Relaxed structures: Pnnm CuSe2(010) on P63mc GaN(11-20)

3 cells of CuSe2(010) on 2 of GaN(11-20), with [100] along [0001]; the film is strained by +3.5% and −1.7% in the plane and −1.1% along its normal. The learned potential PET-MAD placed the film on the substrate, for up to three pairs of terminations. DFT then relaxed up to 6 Å on each side of the interface, with the rest of the substrate held and the rest of the film rigid, and the same atoms of each slab alone.

The interface (12 Cu, 48 Ga, 48 N and 24 Se atoms), relaxed in r2SCAN+rVV10:
132
Lattice="5.1828 0 0 0 11.0241 0 0 0 44.8" pbc="T T F"
N 3.25 0.934 7.155
N 0.658 4.575 7.155
N 3.25 6.446 7.155
N 0.658 10.087 7.155
Ga 5.057 0.725 7.383
Ga 2.465 4.783 7.381
Ga 5.057 6.237 7.383
Ga 2.465 10.295 7.381
N 0.642 1.835 8.742
Ga 2.592 1.857 8.703
N 3.233 3.675 8.742
Ga 5.181 3.653 8.703
N 0.642 7.347 8.742
Ga 2.592 7.369 8.703
N 3.233 9.187 8.742
Ga 5.181 9.165 8.703
N 3.223 0.927 10.331
N 0.632 4.583 10.331
N 3.223 6.439 10.331
N 0.632 10.095 10.331
Ga 5.177 0.911 10.359
Ga 2.586 4.6 10.359
Ga 5.177 6.424 10.359
Ga 2.586 10.112 10.359
N 0.639 1.837 11.926
Ga 2.591 1.837 11.926
Ga 0 3.675 11.926
N 3.23 3.675 11.926
N 0.639 7.349 11.926
Ga 2.591 7.349 11.926
Ga 0 9.187 11.926
N 3.23 9.187 11.926
Ga 0 0.919 13.517
N 3.23 0.919 13.517
N 0.639 4.593 13.517
Ga 2.591 4.593 13.517
Ga 0 6.431 13.517
N 3.23 6.431 13.517
N 0.639 10.105 13.517
Ga 2.591 10.105 13.517
N 0.639 1.837 15.108
Ga 2.591 1.837 15.108
Ga 0 3.675 15.108
N 3.23 3.675 15.108
N 0.639 7.349 15.108
Ga 2.591 7.349 15.108
Ga 0 9.187 15.108
N 3.23 9.187 15.108
Ga 0 0.919 16.699
N 3.23 0.919 16.699
N 0.639 4.593 16.699
Ga 2.591 4.593 16.699
Ga 0 6.431 16.699
N 3.23 6.431 16.699
N 0.639 10.105 16.699
Ga 2.591 10.105 16.699
N 0.639 1.837 18.291
Ga 2.591 1.837 18.291
Ga 0 3.675 18.291
N 3.23 3.675 18.291
N 0.639 7.349 18.291
Ga 2.591 7.349 18.291
Ga 0 9.187 18.291
N 3.23 9.187 18.291
N 3.227 0.923 19.88
Ga 5.178 0.921 19.876
N 0.639 4.595 19.882
Ga 2.591 4.596 19.876
Ga 0.001 6.431 19.887
N 3.23 6.428 19.884
N 0.64 10.111 19.865
Ga 2.588 10.111 19.864
N 3.23 9.185 21.424
Ga 5.178 9.173 21.429
N 0.632 1.841 21.451
Ga 2.579 1.841 21.47
N 3.229 3.678 21.474
Ga 5.181 3.669 21.459
N 0.635 7.331 21.484
Ga 2.591 7.352 21.475
Ga 2.576 4.608 23.038
N 0.653 10.119 23.008
Ga 2.594 10.125 23.027
Ga 0.003 0.907 23.063
N 3.238 0.937 23.053
N 0.634 4.587 23.082
Ga 0.004 6.425 23.13
N 3.234 6.409 23.089
Ga 5.079 9.052 24.398
N 3.254 9.193 24.512
N 0.658 1.77 24.615
Ga 0.026 3.512 24.555
N 3.239 3.625 24.626
Ga 2.52 7.48 24.561
Ga 2.532 1.741 24.673
N 0.667 7.376 24.662
Se 2.929 4.679 26.171
Se 3.669 0.756 26.632
Se 0.668 4.186 26.865
Se 4.088 7.754 27.032
Cu 0.142 2.052 27.816
Cu 0.433 9.434 27.944
Cu 0.405 6.209 28.036
Se 1.826 0.405 28.164
Se 2.155 7.758 28.455
Se 4.402 2.362 29.99
Se 4.496 5.94 30.117
Se 4.532 9.71 30.077
Cu 2.82 0.491 30.642
Cu 2.92 7.835 30.825
Cu 2.904 4.143 30.922
Se 1.207 2.36 31.321
Se 1.257 5.92 31.468
Se 1.254 9.716 31.462
Se 3.856 0.487 33.143
Se 3.856 4.161 33.143
Se 3.856 7.836 33.143
Cu 0.298 2.329 33.884
Cu 0.298 6.003 33.884
Cu 0.298 9.678 33.884
Se 1.943 0.49 34.497
Se 1.943 4.165 34.497
Se 1.943 7.839 34.497
Se 4.628 2.326 36.403
Se 4.628 6 36.403
Se 4.628 9.675 36.403
Cu 2.878 0.489 36.745
Cu 2.878 4.164 36.745
Cu 2.878 7.839 36.745
Se 1.454 2.327 37.661
Se 1.454 6.002 37.661
Se 1.454 9.676 37.661

The strained slab of Pnnm CuSe2(010) alone (12 Cu and 24 Se atoms), relaxed in r2SCAN+rVV10:
36
Lattice="5.1828 0 0 0 11.0241 0 0 0 24" pbc="T T F"
Se 4.066 0.469 6.668
Se 4.067 4.144 6.668
Se 4.067 7.819 6.668
Cu 0.304 2.307 7.565
Cu 0.304 5.981 7.565
Cu 0.304 9.656 7.565
Se 2.037 0.469 7.921
Se 2.037 4.144 7.921
Se 2.038 7.819 7.922
Se 4.533 2.306 9.818
Se 4.534 5.981 9.818
Se 4.534 9.656 9.818
Cu 2.891 0.469 10.456
Cu 2.892 4.144 10.457
Cu 2.891 7.818 10.456
Se 1.267 2.307 11.167
Se 1.268 5.981 11.167
Se 1.268 9.656 11.167
Se 3.865 0.467 12.84
Se 3.865 4.142 12.84
Se 3.865 7.817 12.84
Cu 0.307 2.31 13.582
Cu 0.307 5.984 13.582
Cu 0.307 9.659 13.582
Se 1.953 0.471 14.194
Se 1.953 4.146 14.194
Se 1.953 7.82 14.194
Se 4.638 2.307 16.101
Se 4.638 5.981 16.101
Se 4.638 9.656 16.101
Cu 2.888 0.47 16.442
Cu 2.888 4.145 16.442
Cu 2.888 7.819 16.442
Se 1.464 2.308 17.358
Se 1.464 5.982 17.358
Se 1.464 9.657 17.358
